Relaxed structures: Pmc21 InGaN2(010) [wurtzite (10-10)] on P63mc AlN(11-20)

3 cells of InGaN2(010) on 2 of AlN(11-20), with [001] along [1-100]; the film is strained by −0.8% and −1.4% in the plane and +0.9% along its normal. The learned potential PET-MAD placed the film on the substrate, for up to three pairs of terminations. DFT then relaxed up to 6 Å on each side of the interface, with the rest of the substrate held and the rest of the film rigid, and the same atoms of each slab alone.

The interface (48 Al, 24 Ga, 24 In and 96 N atoms), relaxed in r2SCAN+rVV10:
192
Lattice="0 5.3721 0 -9.9436 0 0 0 0 53.76" pbc="T T F"
N -6.837 0.896 6.604
N -1.865 0.896 6.604
N -9.321 4.478 6.604
N -4.349 4.478 6.604
Al -5.074 0.734 6.775
Al -0.103 0.734 6.775
Al -7.559 4.64 6.772
Al -2.587 4.64 6.772
N -9.352 1.79 8.124
Al -7.456 1.804 8.087
N -4.381 1.79 8.124
Al -2.484 1.804 8.087
N -6.867 3.582 8.122
Al -4.971 3.568 8.086
N -1.895 3.582 8.122
Al 0.001 3.568 8.086
N -6.881 0.905 9.68
Al -4.981 0.891 9.699
N -1.909 0.905 9.68
Al -0.009 0.891 9.699
N -9.366 4.468 9.679
Al -7.466 4.482 9.698
N -4.394 4.468 9.679
Al -2.494 4.482 9.698
N -9.361 1.79 11.232
Al -7.466 1.794 11.234
N -4.389 1.79 11.232
Al -2.494 1.794 11.234
N -6.876 3.582 11.231
Al -4.98 3.579 11.234
N -1.904 3.582 11.231
Al -0.009 3.579 11.234
N -6.878 0.895 12.78
Al -4.98 0.895 12.78
N -1.906 0.895 12.78
Al -0.008 0.895 12.78
N -9.364 4.477 12.78
Al -7.466 4.477 12.78
N -4.392 4.477 12.78
Al -2.494 4.477 12.78
N -9.364 1.791 14.331
Al -7.466 1.791 14.331
N -4.392 1.791 14.331
Al -2.494 1.791 14.331
N -6.878 3.581 14.331
Al -4.98 3.581 14.331
N -1.906 3.581 14.331
Al -0.008 3.581 14.331
N -6.878 0.895 15.882
Al -4.98 0.895 15.882
N -1.906 0.895 15.882
Al -0.008 0.895 15.882
N -9.364 4.477 15.882
Al -7.466 4.477 15.882
N -4.392 4.477 15.882
Al -2.494 4.477 15.882
N -9.364 1.791 17.433
Al -7.466 1.791 17.433
N -4.392 1.791 17.433
Al -2.494 1.791 17.433
N -6.878 3.581 17.433
Al -4.98 3.581 17.433
N -1.906 3.581 17.433
Al -0.008 3.581 17.433
N -6.879 0.886 18.975
Al -4.983 0.892 18.982
N -1.902 0.907 18.983
Al -0.005 0.894 18.991
N -9.374 4.47 18.991
Al -7.471 4.471 18.968
N -4.382 4.476 18.993
Al -2.489 4.485 19.003
Al -7.46 1.781 20.525
N -4.393 1.786 20.538
Al -2.501 1.814 20.518
N -6.868 3.564 20.479
Al -4.971 3.582 20.549
Al -0.023 3.566 20.542
N -9.361 1.777 20.554
N -1.919 3.609 20.597
N -6.858 0.818 22.047
Al -7.495 4.437 22.021
Al -4.979 0.875 22.083
Al -0.015 0.868 22.113
N -1.907 0.959 22.063
N -9.388 4.451 22.082
N -4.357 4.47 22.135
Al -2.47 4.543 22.183
N -6.944 3.474 23.426
Al -7.422 1.771 23.533
N -9.277 1.686 23.649
N -4.477 1.798 23.644
Al -2.549 1.876 23.571
Al -5.144 3.564 23.595
Al -9.74 3.523 23.678
N -1.774 3.645 23.79
N -2.08 4.116 25.245
Ga -5.134 0.838 25.293
N -9.042 4.236 25.273
N -5.187 4.315 25.308
Ga -9.036 0.754 25.356
Ga -2.071 0.713 25.513
N -7.08 1.385 25.657
In -7.11 3.614 25.9
N -3.738 1.278 26.529
In -3.718 3.41 26.467
N -0.47 1.269 26.551
In -0.523 3.402 26.569
In -7.073 0.787 28.241
N -7.087 3.984 28.275
In -3.791 0.735 28.539
N -3.749 3.966 28.538
In -0.433 0.73 28.574
N -0.463 3.967 28.598
Ga -8.681 3.453 29.383
Ga -5.466 3.457 29.365
N -8.65 1.52 29.505
N -5.505 1.524 29.506
Ga -2.123 3.419 29.459
N -2.117 1.51 29.568
N -8.738 4.199 31.192
N -5.423 4.199 31.192
N -2.109 4.199 31.192
Ga -8.738 0.757 31.299
Ga -5.423 0.757 31.299
Ga -2.109 0.757 31.299
N -7.081 1.296 32.227
N -3.766 1.296 32.227
N -0.452 1.296 32.227
In -7.081 3.454 32.291
In -3.766 3.454 32.291
In -0.452 3.454 32.291
In -7.081 0.768 34.321
In -3.766 0.768 34.321
In -0.452 0.768 34.321
N -7.081 3.982 34.385
N -3.766 3.982 34.385
N -0.452 3.982 34.385
Ga -8.738 3.443 35.314
Ga -5.423 3.443 35.314
Ga -2.109 3.443 35.314
N -8.738 1.513 35.42
N -5.423 1.513 35.42
N -2.109 1.513 35.42
N -8.738 4.199 37.094
N -5.423 4.199 37.094
N -2.109 4.199 37.094
Ga -8.738 0.757 37.201
Ga -5.423 0.757 37.201
Ga -2.109 0.757 37.201
N -7.081 1.296 38.129
N -3.766 1.296 38.129
N -0.452 1.296 38.129
In -7.081 3.454 38.193
In -3.766 3.454 38.193
In -0.452 3.454 38.193
In -7.081 0.768 40.223
In -3.766 0.768 40.223
In -0.452 0.768 40.223
N -7.081 3.982 40.287
N -3.766 3.982 40.287
N -0.452 3.982 40.287
Ga -8.738 3.443 41.215
Ga -5.423 3.443 41.215
Ga -2.109 3.443 41.215
N -8.738 1.513 41.322
N -5.423 1.513 41.322
N -2.109 1.513 41.322
N -8.74 4.207 42.993
N -5.426 4.207 42.993
N -2.111 4.207 42.993
Ga -8.739 0.767 43.114
Ga -5.425 0.767 43.114
Ga -2.11 0.767 43.114
N -7.083 1.278 44.039
N -3.768 1.278 44.039
N -0.454 1.278 44.039
In -7.083 3.428 44.043
In -3.769 3.428 44.043
In -0.454 3.428 44.043
In -7.08 0.782 46.203
In -3.765 0.782 46.203
In -0.451 0.782 46.203
N -7.084 4.018 46.191
N -3.77 4.018 46.191
N -0.455 4.018 46.191
Ga -8.741 3.269 46.806
Ga -5.426 3.269 46.806
Ga -2.112 3.269 46.806
N -8.738 1.51 47.2
N -5.424 1.51 47.2
N -2.109 1.51 47.2

The strained slab of Pmc21 InGaN2(010) [wurtzite (10-10)] alone (24 Ga, 24 In and 48 N atoms), relaxed in r2SCAN+rVV10:
96
Lattice="0 5.3721 0 -9.9436 0 0 0 0 35.84" pbc="T T F"
N -8.742 4.24 6.965
N -5.428 4.24 6.965
N -2.113 4.24 6.965
Ga -8.742 0.624 7.374
Ga -5.428 0.624 7.374
Ga -2.113 0.624 7.374
N -7.085 1.376 7.993
N -3.771 1.376 7.993
N -0.456 1.376 7.993
In -7.085 3.509 7.966
In -3.77 3.509 7.965
In -0.456 3.509 7.966
In -7.085 0.792 10.135
In -3.771 0.792 10.135
In -0.456 0.792 10.135
N -7.085 4.019 10.143
N -3.77 4.019 10.142
N -0.456 4.019 10.142
Ga -8.742 3.502 11.062
Ga -5.428 3.502 11.062
Ga -2.113 3.502 11.062
N -8.742 1.568 11.187
N -5.428 1.568 11.187
N -2.113 1.568 11.187
N -8.742 4.246 12.856
N -5.427 4.246 12.856
N -2.113 4.246 12.856
Ga -8.742 0.804 12.962
Ga -5.427 0.804 12.962
Ga -2.113 0.804 12.962
N -7.085 1.343 13.891
N -3.77 1.343 13.891
N -0.456 1.343 13.891
In -7.085 3.502 13.955
In -3.77 3.502 13.955
In -0.456 3.502 13.955
In -7.085 0.816 15.985
In -3.77 0.816 15.985
In -0.455 0.816 15.985
N -7.085 4.03 16.049
N -3.77 4.03 16.049
N -0.456 4.03 16.049
Ga -8.742 3.49 16.977
Ga -5.427 3.49 16.977
Ga -2.113 3.49 16.977
N -8.742 1.56 17.084
N -5.427 1.56 17.084
N -2.113 1.56 17.084
N -8.742 4.246 18.758
N -5.427 4.246 18.758
N -2.113 4.246 18.758
Ga -8.742 0.804 18.864
Ga -5.427 0.804 18.864
Ga -2.113 0.804 18.864
N -7.085 1.343 19.793
N -3.77 1.343 19.793
N -0.456 1.343 19.793
In -7.085 3.502 19.857
In -3.77 3.502 19.857
In -0.456 3.502 19.857
In -7.085 0.816 21.887
In -3.77 0.816 21.887
In -0.455 0.816 21.887
N -7.085 4.03 21.951
N -3.77 4.03 21.951
N -0.456 4.03 21.951
Ga -8.742 3.49 22.879
Ga -5.427 3.49 22.879
Ga -2.113 3.49 22.879
N -8.742 1.56 22.986
N -5.427 1.56 22.986
N -2.113 1.56 22.986
N -8.744 4.254 24.657
N -5.429 4.254 24.657
N -2.115 4.254 24.657
Ga -8.743 0.814 24.778
Ga -5.429 0.814 24.778
Ga -2.114 0.814 24.778
N -7.087 1.326 25.702
N -3.772 1.326 25.702
N -0.458 1.326 25.702
In -7.087 3.475 25.707
In -3.773 3.475 25.707
In -0.458 3.475 25.707
In -7.084 0.829 27.866
In -3.769 0.829 27.866
In -0.455 0.829 27.866
N -7.088 4.065 27.855
N -3.773 4.065 27.855
N -0.459 4.065 27.855
Ga -8.745 3.316 28.47
Ga -5.43 3.316 28.47
Ga -2.115 3.316 28.47
N -8.742 1.557 28.864
N -5.428 1.557 28.864
N -2.113 1.557 28.864

The interface (48 Al, 24 Ga, 24 In and 96 N atoms), relaxed in r2SCAN+rVV10:
192
Lattice="0 5.3721 0 -9.9436 0 0 0 0 53.76" pbc="T T F"
N -6.837 0.896 6.685
N -1.865 0.896 6.685
N -9.321 4.478 6.686
N -4.349 4.478 6.686
Al -5.074 0.734 6.857
Al -0.103 0.734 6.857
Al -7.559 4.64 6.853
Al -2.587 4.64 6.853
N -9.352 1.79 8.206
Al -7.456 1.804 8.169
N -4.381 1.79 8.206
Al -2.484 1.804 8.169
N -6.867 3.582 8.204
Al -4.971 3.568 8.168
N -1.895 3.582 8.204
Al 0.001 3.568 8.168
N -6.881 0.905 9.761
Al -4.981 0.891 9.78
N -1.909 0.905 9.761
Al -0.009 0.891 9.78
N -9.366 4.468 9.761
Al -7.466 4.482 9.78
N -4.394 4.468 9.761
Al -2.494 4.482 9.78
N -9.361 1.79 11.314
Al -7.466 1.794 11.316
N -4.389 1.79 11.314
Al -2.494 1.794 11.316
N -6.876 3.582 11.313
Al -4.98 3.579 11.316
N -1.904 3.582 11.313
Al -0.009 3.579 11.316
N -6.878 0.895 12.862
Al -4.98 0.895 12.862
N -1.906 0.895 12.862
Al -0.008 0.895 12.862
N -9.364 4.477 12.862
Al -7.466 4.477 12.862
N -4.392 4.477 12.862
Al -2.494 4.477 12.862
N -9.364 1.791 14.413
Al -7.466 1.791 14.413
N -4.392 1.791 14.413
Al -2.494 1.791 14.413
N -6.878 3.581 14.413
Al -4.98 3.581 14.413
N -1.906 3.581 14.413
Al -0.008 3.581 14.413
N -6.878 0.895 15.964
Al -4.98 0.895 15.964
N -1.906 0.895 15.964
Al -0.008 0.895 15.964
N -9.364 4.477 15.964
Al -7.466 4.477 15.964
N -4.392 4.477 15.964
Al -2.494 4.477 15.964
N -9.364 1.791 17.515
Al -7.466 1.791 17.515
N -4.392 1.791 17.515
Al -2.494 1.791 17.515
N -6.878 3.581 17.515
Al -4.98 3.581 17.515
N -1.906 3.581 17.515
Al -0.008 3.581 17.515
N -1.898 0.877 19.025
Al -2.501 4.472 19.043
Al -9.942 0.89 19.063
N -6.876 0.905 19.068
Al -4.985 0.891 19.071
N -9.354 4.471 19.088
Al -7.459 4.479 19.104
N -4.407 4.465 19.087
Al -2.491 1.791 20.526
N -9.357 1.787 20.611
Al -7.471 1.81 20.61
N -4.389 1.772 20.633
N -1.897 3.569 20.555
Al -9.932 3.583 20.664
N -6.894 3.608 20.715
Al -5.002 3.565 20.656
N -1.865 0.829 22.03
Al -2.532 4.466 22.085
Al -9.928 0.876 22.159
N -6.882 0.946 22.151
Al -5.004 0.856 22.199
N -4.426 4.443 22.214
N -9.331 4.467 22.276
Al -7.437 4.528 22.345
Al -2.523 1.905 23.311
N -1.978 3.543 23.512
N -4.271 1.696 23.692
N -9.448 1.824 23.684
Al -7.534 1.853 23.665
Al -0.195 3.559 23.77
Al -4.73 3.523 23.875
N -6.723 3.596 23.985
N -7.013 3.872 25.54
In -0.242 0.853 25.556
N -3.961 4.014 25.557
N -0.283 4.083 25.582
In -3.884 0.766 25.65
In -7.009 0.697 25.761
Ga -2.107 3.515 26.314
N -2.066 1.555 26.482
Ga -8.694 3.432 26.578
Ga -5.43 3.41 26.678
N -8.701 1.546 26.856
N -5.385 1.52 26.886
N -2.093 4.207 28.184
Ga -2.068 0.774 28.36
N -8.682 4.212 28.354
N -5.417 4.201 28.421
Ga -5.382 0.747 28.592
Ga -8.723 0.759 28.551
N -3.675 1.294 29.397
N -0.473 1.299 29.396
In -3.692 3.46 29.428
In -0.455 3.469 29.399
N -7.057 1.291 29.451
In -7.072 3.433 29.489
In -7.052 0.758 31.488
In -3.737 0.758 31.488
In -0.423 0.758 31.488
N -7.052 3.972 31.552
N -3.737 3.972 31.552
N -0.423 3.972 31.552
Ga -8.709 3.433 32.48
Ga -5.395 3.433 32.48
Ga -2.08 3.433 32.48
N -8.709 1.503 32.587
N -5.395 1.503 32.587
N -2.08 1.503 32.587
N -8.709 4.189 34.26
N -5.395 4.189 34.26
N -2.08 4.189 34.26
Ga -8.709 0.747 34.367
Ga -5.395 0.747 34.367
Ga -2.08 0.747 34.367
N -7.052 1.286 35.296
N -3.737 1.286 35.296
N -0.423 1.286 35.296
In -7.052 3.444 35.36
In -3.737 3.444 35.36
In -0.423 3.444 35.36
In -7.052 0.758 37.39
In -3.737 0.758 37.39
In -0.423 0.758 37.39
N -7.052 3.972 37.454
N -3.737 3.972 37.454
N -0.423 3.972 37.454
Ga -8.709 3.433 38.382
Ga -5.395 3.433 38.382
Ga -2.08 3.433 38.382
N -8.709 1.503 38.489
N -5.395 1.503 38.489
N -2.08 1.503 38.489
N -8.709 4.189 40.162
N -5.395 4.189 40.162
N -2.08 4.189 40.162
Ga -8.709 0.747 40.269
Ga -5.395 0.747 40.269
Ga -2.08 0.747 40.269
N -7.052 1.286 41.197
N -3.737 1.286 41.197
N -0.423 1.286 41.197
In -7.052 3.444 41.261
In -3.737 3.444 41.261
In -0.423 3.444 41.261
In -7.051 0.773 43.302
In -3.737 0.773 43.302
In -0.422 0.773 43.302
N -7.051 3.984 43.345
N -3.737 3.984 43.345
N -0.422 3.984 43.345
Ga -8.709 3.423 44.219
Ga -5.394 3.423 44.219
Ga -2.08 3.423 44.219
N -8.709 1.506 44.398
N -5.395 1.506 44.398
N -2.08 1.506 44.398
N -8.71 4.197 46.037
N -5.396 4.197 46.037
N -2.081 4.197 46.037
Ga -8.707 0.746 46.25
Ga -5.393 0.746 46.25
Ga -2.078 0.746 46.25
In -7.053 3.251 46.899
In -3.738 3.251 46.899
In -0.424 3.251 46.899
N -7.051 1.224 47.121
N -3.736 1.224 47.121
N -0.421 1.224 47.121

The strained slab of Pmc21 InGaN2(010) [wurtzite (10-10)] alone (24 Ga, 24 In and 48 N atoms), relaxed in r2SCAN+rVV10:
96
Lattice="0 5.3721 0 -9.9436 0 0 0 0 34.56" pbc="T T F"
N -7.064 3.983 6.55
N -3.749 3.983 6.55
N -0.435 3.983 6.55
In -7.064 0.653 6.712
In -3.75 0.653 6.712
In -0.435 0.653 6.712
Ga -8.721 3.5 7.406
Ga -5.407 3.5 7.406
Ga -2.092 3.5 7.406
N -8.722 1.574 7.608
N -5.407 1.574 7.608
N -2.092 1.574 7.608
N -8.721 4.249 9.261
N -5.407 4.249 9.261
N -2.092 4.249 9.261
Ga -8.721 0.795 9.418
Ga -5.407 0.795 9.418
Ga -2.092 0.795 9.418
N -7.064 1.355 10.305
N -3.749 1.355 10.305
N -0.435 1.355 10.305
In -7.064 3.517 10.35
In -3.749 3.517 10.35
In -0.435 3.517 10.35
In -7.064 0.818 12.393
In -3.749 0.818 12.393
In -0.435 0.818 12.393
N -7.064 4.032 12.457
N -3.749 4.032 12.457
N -0.435 4.032 12.457
Ga -8.721 3.492 13.386
Ga -5.407 3.492 13.386
Ga -2.092 3.492 13.386
N -8.721 1.563 13.492
N -5.407 1.563 13.492
N -2.092 1.563 13.492
N -8.721 4.249 15.166
N -5.407 4.249 15.166
N -2.092 4.249 15.166
Ga -8.721 0.806 15.273
Ga -5.407 0.806 15.273
Ga -2.092 0.806 15.273
N -7.064 1.346 16.201
N -3.749 1.346 16.201
N -0.435 1.346 16.201
In -7.064 3.504 16.265
In -3.749 3.504 16.265
In -0.435 3.504 16.265
In -7.064 0.818 18.295
In -3.749 0.818 18.295
In -0.435 0.818 18.295
N -7.064 4.032 18.359
N -3.749 4.032 18.359
N -0.435 4.032 18.359
Ga -8.721 3.492 19.287
Ga -5.407 3.492 19.287
Ga -2.092 3.492 19.287
N -8.721 1.563 19.394
N -5.407 1.563 19.394
N -2.092 1.563 19.394
N -8.721 4.249 21.068
N -5.407 4.249 21.068
N -2.092 4.249 21.068
Ga -8.721 0.806 21.174
Ga -5.407 0.806 21.174
Ga -2.092 0.806 21.174
N -7.064 1.346 22.103
N -3.749 1.346 22.103
N -0.435 1.346 22.103
In -7.064 3.504 22.167
In -3.749 3.504 22.167
In -0.435 3.504 22.167
In -7.063 0.833 24.208
In -3.749 0.833 24.208
In -0.434 0.833 24.208
N -7.064 4.044 24.25
N -3.749 4.044 24.25
N -0.434 4.044 24.25
Ga -8.721 3.483 25.125
Ga -5.406 3.483 25.125
Ga -2.092 3.483 25.125
N -8.722 1.566 25.304
N -5.407 1.566 25.304
N -2.092 1.566 25.304
N -8.722 4.257 26.943
N -5.408 4.257 26.943
N -2.093 4.257 26.943
Ga -8.72 0.806 27.155
Ga -5.405 0.806 27.155
Ga -2.091 0.806 27.155
In -7.065 3.311 27.804
In -3.75 3.311 27.804
In -0.436 3.311 27.804
N -7.063 1.284 28.026
N -3.748 1.284 28.026
N -0.434 1.284 28.026
